Relaxed structures: Pm-3m RuAl(110) on R-3 Mo3Te4(01-12)

6 cells of RuAl(110) on 1 of Mo3Te4(01-12), with [1-12] along [01-1-1]; the film is strained by −0.4% and −2.5% in the plane and +1.2% along its normal. The learned potential PET-MAD placed the film on the substrate, for up to three pairs of terminations. DFT then relaxed up to 6 Å on each side of the interface, with the rest of the substrate held and the rest of the film rigid, and the same atoms of each slab alone.

The interface (36 Al, 18 Mo, 36 Ru and 24 Te atoms), relaxed in r2SCAN+rVV10:
114
Lattice="7.114 0 0 0 10.2775 0 0 0 40.96" pbc="T T F"
Te 4.681 5.177 6.648
Te 1.058 3.728 7.064
Mo 2.378 5.965 7.913
Mo 3.391 3.673 8.517
Te 3.544 8.305 8.745
Te 0.067 7.066 8.943
Mo 4.612 5.83 9.335
Mo 1.057 4.535 9.708
Te 5.63 3.266 10.059
Te 2.058 1.901 10.16
Mo 2.364 6.667 10.589
Mo 3.274 4.236 11.169
Te 5.11 10.261 11.543
Te 1.35 8.944 11.936
Te 4.77 6.458 11.992
Te 0.995 5.133 12.397
Mo 2.823 0.89 12.74
Mo 3.759 8.74 13.359
Te 4.059 3.207 13.699
Te 0.491 1.862 13.789
Mo 5.045 0.648 14.209
Mo 1.45 9.63 14.564
Te 6.002 8.416 14.984
Te 2.434 7.071 15.074
Mo 2.735 1.537 15.414
Mo 3.671 9.388 16.033
Te 5.545 4.946 16.699
Te 5.085 1.42 16.9
Te 1.856 3.641 17.082
Te 1.377 -0.001 17.224
Mo 3.241 5.948 17.682
Te 4.56 8.413 18.409
Te 0.854 7.045 18.5
Mo 4.17 3.6 18.711
Mo 5.42 5.873 19.266
Mo 1.871 4.597 19.602
Mo 3.045 7.019 20.096
Te 6.315 3.436 20.537
Te 2.847 2.248 20.822
Mo 4 4.78 21.241
Te 5.232 7.49 21.545
Te 1.328 5.974 21.757
Ru 3.251 6.859 23.439
Ru 3.205 1.763 23.495
Ru 5.693 3.519 23.525
Ru 0.857 0.049 23.802
Al 5.585 0.956 23.753
Al 0.881 2.59 23.795
Ru 5.649 8.662 23.761
Al 3.24 9.486 23.792
Al 3.281 4.285 23.873
Al 5.631 6.005 23.885
Al 0.88 7.794 23.932
Ru 0.879 5.136 23.998
Al 4.446 2.614 25.748
Al 2.086 0.923 25.841
Al 4.432 7.761 25.83
Ru 4.44 0.067 25.871
Ru 6.81 1.744 25.881
Ru 2.058 3.464 25.915
Ru 4.427 5.187 25.885
Al 2.108 6.089 25.927
Ru 6.801 6.89 25.946
Ru 2.087 8.633 25.904
Al 6.812 9.469 25.921
Al 6.741 4.264 25.951
Ru 0.897 0.062 28.005
Al 5.63 0.89 28.016
Ru 3.263 1.777 27.98
Al 0.864 2.62 28.03
Ru 5.585 3.444 28.002
Al 3.241 4.35 28.022
Ru 0.877 5.189 28.018
Al 5.617 6.022 28.036
Ru 3.267 6.917 28.001
Al 0.89 7.769 28.034
Ru 5.615 8.607 28.006
Al 3.26 9.486 28.02
Al 2.065 0.904 30.138
Al 4.436 2.617 30.138
Al 6.807 4.33 30.138
Al 2.065 6.043 30.138
Al 4.436 7.756 30.138
Al 6.807 9.469 30.138
Ru 4.437 0.047 30.153
Ru 6.808 1.76 30.153
Ru 2.066 3.473 30.153
Ru 4.437 5.186 30.153
Ru 6.808 6.899 30.153
Ru 2.066 8.612 30.153
Ru 0.88 0.046 32.248
Ru 3.252 1.759 32.248
Ru 5.623 3.472 32.248
Ru 0.88 5.185 32.248
Ru 3.252 6.898 32.248
Ru 5.623 8.611 32.248
Al 5.623 0.903 32.274
Al 0.88 2.616 32.274
Al 3.252 4.329 32.274
Al 5.623 6.042 32.274
Al 0.88 7.755 32.274
Al 3.252 9.467 32.274
Al 2.068 0.905 34.348
Al 4.439 2.618 34.348
Al 6.811 4.331 34.348
Al 2.068 6.044 34.348
Al 4.439 7.757 34.348
Al 6.811 9.47 34.348
Ru 4.44 0.047 34.377
Ru 6.812 1.76 34.377
Ru 2.069 3.473 34.377
Ru 4.44 5.186 34.377
Ru 6.812 6.899 34.377
Ru 2.069 8.612 34.377

The slab of R-3 Mo3Te4(01-12) alone (18 Mo and 24 Te atoms), relaxed in r2SCAN+rVV10:
42
Lattice="7.114 0 0 0 10.2775 0 0 0 28.8" pbc="T T F"
Te 4.681 5.177 6.66
Te 1.058 3.728 7.076
Mo 2.378 5.965 7.925
Mo 3.391 3.673 8.529
Te 3.544 8.305 8.757
Te 0.067 7.066 8.955
Mo 4.612 5.83 9.347
Mo 1.057 4.535 9.72
Te 5.63 3.266 10.071
Te 2.058 1.901 10.172
Mo 2.364 6.667 10.601
Mo 3.274 4.236 11.181
Te 5.11 10.261 11.556
Te 1.35 8.944 11.948
Te 4.77 6.458 12.004
Te 0.995 5.133 12.409
Mo 2.823 0.89 12.752
Mo 3.759 8.74 13.371
Te 4.059 3.207 13.711
Te 0.491 1.862 13.801
Mo 5.045 0.648 14.221
Mo 1.45 9.63 14.576
Te 6.002 8.416 14.996
Te 2.434 7.071 15.086
Mo 2.735 1.537 15.426
Mo 3.671 9.388 16.045
Te 5.438 5.15 16.474
Te 1.677 3.835 16.801
Te 5.104 1.363 16.865
Te 1.384 0.013 17.235
Mo 3.128 6.048 17.65
Mo 4.019 3.585 18.252
Te 4.404 8.363 18.656
Te 0.823 7.084 18.839
Mo 5.369 5.757 19.113
Mo 1.771 4.498 19.436
Te 6.334 3.261 19.888
Te 2.757 1.981 20.1
Mo 3.084 6.649 20.28
Mo 3.997 4.248 20.883
Te 5.357 6.409 21.824
Te 1.734 5.223 22.115

The strained slab of Pm-3m RuAl(110) alone (36 Al and 36 Ru atoms), relaxed in r2SCAN+rVV10:
72
Lattice="7.114 0 0 0 10.2775 0 0 0 24" pbc="T T F"
Ru 0.887 0.06 6.686
Al 5.63 0.917 6.717
Ru 3.259 1.774 6.686
Al 0.887 2.629 6.717
Ru 5.63 3.486 6.686
Al 3.259 4.344 6.717
Ru 0.887 5.199 6.686
Al 5.63 6.056 6.717
Ru 3.259 6.913 6.686
Al 0.888 7.768 6.717
Ru 5.63 8.625 6.686
Al 3.259 9.482 6.717
Ru 4.445 0.06 8.826
Al 2.073 0.917 8.801
Ru 6.816 1.773 8.826
Al 4.445 2.63 8.801
Ru 2.073 3.486 8.826
Al 6.816 4.342 8.801
Ru 4.445 5.199 8.826
Al 2.073 6.055 8.8
Ru 6.816 6.912 8.826
Al 4.445 7.768 8.801
Ru 2.073 8.625 8.826
Al 6.816 9.481 8.801
Ru 0.887 0.061 10.92
Al 5.63 0.917 10.941
Ru 3.258 1.773 10.92
Al 0.887 2.63 10.941
Ru 5.63 3.486 10.92
Al 3.258 4.343 10.941
Ru 0.887 5.199 10.92
Al 5.63 6.056 10.941
Ru 3.258 6.912 10.92
Al 0.887 7.769 10.941
Ru 5.63 8.625 10.92
Al 3.258 9.482 10.941
Ru 4.444 0.06 13.067
Al 2.072 0.917 13.052
Ru 6.815 1.773 13.067
Al 4.443 2.63 13.052
Ru 2.073 3.486 13.067
Al 6.815 4.343 13.052
Ru 4.444 5.199 13.067
Al 2.072 6.056 13.052
Ru 6.815 6.912 13.067
Al 4.443 7.769 13.052
Ru 2.073 8.625 13.067
Al 6.815 9.482 13.052
Ru 0.888 0.06 15.162
Al 5.63 0.916 15.188
Ru 3.259 1.773 15.162
Al 0.888 2.629 15.188
Ru 5.63 3.486 15.162
Al 3.259 4.342 15.188
Ru 0.888 5.198 15.162
Al 5.63 6.055 15.188
Ru 3.259 6.911 15.162
Al 0.888 7.768 15.188
Ru 5.63 8.624 15.162
Al 3.259 9.481 15.188
Ru 4.448 0.061 17.291
Al 2.075 0.918 17.262
Ru 6.819 1.774 17.291
Al 4.447 2.631 17.262
Ru 2.076 3.486 17.291
Al 6.818 4.344 17.262
Ru 4.448 5.199 17.291
Al 2.075 6.057 17.262
Ru 6.819 6.912 17.291
Al 4.447 7.77 17.262
Ru 2.076 8.625 17.291
Al 6.818 9.483 17.262
